Relaxed structures: P6/mmm AlB2(10-11) on Cmc21 Sr2Nb2O7(010)

4 cells of AlB2(10-11) on 2 of Sr2Nb2O7(010), with [1-210] along [001]; the film is strained by −4.4% and −4.9% in the plane and +4.3% along its normal. The learned potential PET-MAD placed the film on the substrate, for up to three pairs of terminations. DFT then relaxed up to 6 Å on each side of the interface, with the rest of the substrate held and the rest of the film rigid, and the same atoms of each slab alone.

The interface (24 Al, 48 B, 16 Nb, 56 O and 16 Sr atoms), relaxed in r2SCAN+rVV10:
160
Lattice="0 5.7132 0 -7.9218 0 0 0 0 51.2" pbc="T T F"
O -7.919 1.044 6.589
O -3.958 1.044 6.589
O -7.919 3.892 6.966
O -3.958 3.892 6.966
Sr -5.94 2.408 7.278
Sr -1.979 2.408 7.278
Nb -7.917 5.456 7.86
Nb -3.957 5.456 7.86
O -5.94 5.666 8.242
O -1.979 5.666 8.242
O -7.92 1.749 9.269
O -3.959 1.749 9.269
O -7.92 4.607 9.814
O -3.959 4.607 9.814
Nb -7.91 2.877 10.725
Nb -3.949 2.877 10.725
Sr -5.936 0.021 10.877
Sr -1.975 0.021 10.877
O -5.94 2.993 10.959
O -1.979 2.993 10.959
O -3.961 1.424 12.066
O 0 1.424 12.066
O -3.961 4.28 12.482
O 0 4.28 12.482
O -5.941 0.142 13.577
O -1.98 0.142 13.577
Sr -5.941 2.875 13.651
Sr -1.98 2.875 13.651
Nb -3.961 0.006 13.828
Nb 0 0.006 13.828
O -3.961 1.74 14.746
O 0 1.74 14.746
O -3.961 4.558 15.248
O 0 4.558 15.248
O -5.941 2.883 16.301
O -1.98 2.883 16.301
Nb -3.961 2.689 16.603
Nb 0 2.689 16.603
O -3.961 1.18 17.615
O 0 1.18 17.615
Sr -5.941 5.352 17.771
Sr -1.98 5.352 17.771
O -3.961 3.9 18.016
O 0 3.9 18.016
O -5.941 1.043 19.857
O -1.98 1.043 19.857
Sr -3.961 2.495 20.102
Sr 0 2.495 20.102
O -5.941 4.036 20.259
O -1.98 4.036 20.259
Nb -5.941 5.546 21.27
Nb -1.98 5.546 21.27
O -3.961 0.026 21.573
O 0 0.026 21.573
O -5.941 1.701 22.625
O -1.98 1.701 22.625
O -5.941 4.597 23.128
O -1.98 4.597 23.128
Nb -5.941 2.863 24.046
Nb -1.98 2.863 24.046
Sr -3.961 0.018 24.222
Sr 0 0.018 24.222
O -3.961 2.998 24.297
O 0 2.998 24.297
O -5.941 1.424 25.392
O -1.98 1.424 25.392
O -5.941 4.28 25.808
O -1.98 4.28 25.808
O -3.961 0.123 26.937
Sr -3.957 2.943 26.944
Sr -0.003 2.921 26.919
O -7.918 0.081 27.023
Nb -5.93 0.065 27.07
Nb -1.988 0.084 27.053
O -5.938 1.828 28.011
O -1.976 1.775 28.142
O -2.046 4.627 28.625
O -5.874 4.661 28.648
O -0.003 2.974 29.542
O -3.952 2.859 29.649
Nb -5.958 2.777 29.807
Nb -1.993 2.931 29.826
Sr -7.896 5.549 30.304
Sr -3.979 5.59 30.526
O -5.994 1.223 30.769
O -1.893 1.498 31.107
O -5.956 3.966 31.303
O -1.938 4.272 31.252
Al -1.607 1.683 32.921
Al -5.593 3.416 32.995
Al -1.664 4.488 33.049
B -0.068 0.284 33.511
Al -5.626 0.51 33.529
B -3.99 1.91 33.524
B -0.058 3.14 33.548
B -3.984 4.769 33.565
B -3.379 0.477 34.149
B -7.422 1.728 34.146
B -7.402 4.58 34.136
B -3.413 3.322 34.157
B -2.43 0.426 35.638
B -6.381 1.763 35.594
B -2.417 3.276 35.629
B -6.392 4.629 35.606
Al -0.225 0.339 35.724
Al -4.138 1.866 35.735
Al -0.201 3.195 35.74
Al -4.146 4.698 35.752
B -5.873 0.35 36.33
B -5.868 3.208 36.317
B -1.916 4.695 36.349
B -1.908 1.84 36.351
B -4.848 0.376 37.742
B -4.851 3.232 37.742
B -0.884 1.817 37.754
B -0.888 4.674 37.753
Al -2.62 0.395 38.023
Al -6.579 1.8 38.019
Al -2.618 3.25 38.024
Al -6.582 4.654 38.021
B -0.384 0.383 38.458
B -4.345 1.811 38.458
B -0.384 3.239 38.458
B -4.345 4.667 38.458
B -7.287 0.382 39.849
B -3.327 1.81 39.849
B -7.287 3.238 39.849
B -3.327 4.667 39.849
Al -5.05 0.383 40.212
Al -1.089 1.812 40.212
Al -5.05 3.24 40.212
Al -1.089 4.668 40.212
B -2.812 0.382 40.556
B -6.773 1.811 40.556
B -2.812 3.239 40.556
B -6.773 4.667 40.556
B -1.786 0.38 41.932
B -5.746 1.809 41.932
B -1.786 3.237 41.932
B -5.746 4.665 41.932
Al -7.468 0.384 42.362
Al -3.507 1.813 42.362
Al -7.468 3.241 42.362
Al -3.507 4.669 42.362
B -5.229 0.382 42.636
B -1.268 1.81 42.636
B -5.229 3.238 42.636
B -1.268 4.667 42.636
B -4.208 0.387 44.036
B -0.247 1.815 44.036
B -4.208 3.244 44.036
B -0.247 4.672 44.036
B -7.619 0.389 44.664
B -3.658 1.817 44.664
B -7.619 3.246 44.664
B -3.658 4.674 44.664
Al -2.02 0.401 44.789
Al -5.981 1.829 44.789
Al -2.02 3.257 44.789
Al -5.981 4.686 44.789

The strained slab of P6/mmm AlB2(10-11) alone (24 Al and 48 B atoms), relaxed in r2SCAN+rVV10:
72
Lattice="0 5.7132 0 -7.9218 0 0 0 0 25.6" pbc="T T F"
Al -5.592 0.361 7.274
Al -1.632 1.791 7.282
Al -5.588 3.219 7.26
Al -1.627 4.647 7.251
B -7.913 0.362 7.398
B -3.952 1.79 7.401
B -7.91 3.219 7.399
B -3.948 4.647 7.396
B -3.399 0.363 8.023
B -7.36 1.79 8.022
B -3.399 3.219 8.022
B -7.36 4.648 8.023
B -2.377 0.363 9.447
B -6.338 1.792 9.446
B -2.376 3.219 9.446
B -6.337 4.647 9.445
Al -0.157 0.362 9.666
Al -4.117 1.792 9.666
Al -0.155 3.22 9.663
Al -4.116 4.647 9.662
B -5.837 0.362 10.173
B -1.877 1.791 10.174
B -5.836 3.219 10.174
B -1.876 4.648 10.173
B -4.815 0.363 11.573
B -0.854 1.791 11.574
B -4.814 3.219 11.573
B -0.854 4.648 11.573
Al -2.583 0.362 11.879
Al -6.544 1.791 11.879
Al -2.582 3.219 11.879
Al -6.544 4.647 11.878
B -0.351 0.363 12.279
B -4.311 1.791 12.279
B -0.351 3.219 12.279
B -4.311 4.648 12.279
B -7.254 0.362 13.67
B -3.293 1.79 13.67
B -7.254 3.219 13.67
B -3.293 4.647 13.67
Al -5.017 0.364 14.034
Al -1.056 1.792 14.034
Al -5.017 3.22 14.034
Al -1.056 4.649 14.034
B -2.779 0.363 14.378
B -6.739 1.791 14.378
B -2.779 3.219 14.378
B -6.739 4.648 14.378
B -1.752 0.361 15.753
B -5.713 1.789 15.753
B -1.752 3.217 15.753
B -5.713 4.646 15.753
Al -7.434 0.365 16.183
Al -3.473 1.793 16.183
Al -7.434 3.221 16.183
Al -3.473 4.65 16.183
B -5.196 0.362 16.457
B -1.235 1.79 16.457
B -5.196 3.219 16.457
B -1.235 4.647 16.457
B -4.175 0.368 17.857
B -0.214 1.796 17.857
B -4.175 3.224 17.857
B -0.214 4.652 17.857
B -7.586 0.37 18.485
B -3.625 1.798 18.485
B -7.586 3.226 18.485
B -3.625 4.654 18.485
Al -1.987 0.381 18.611
Al -5.948 1.809 18.611
Al -1.987 3.238 18.611
Al -5.948 4.666 18.611
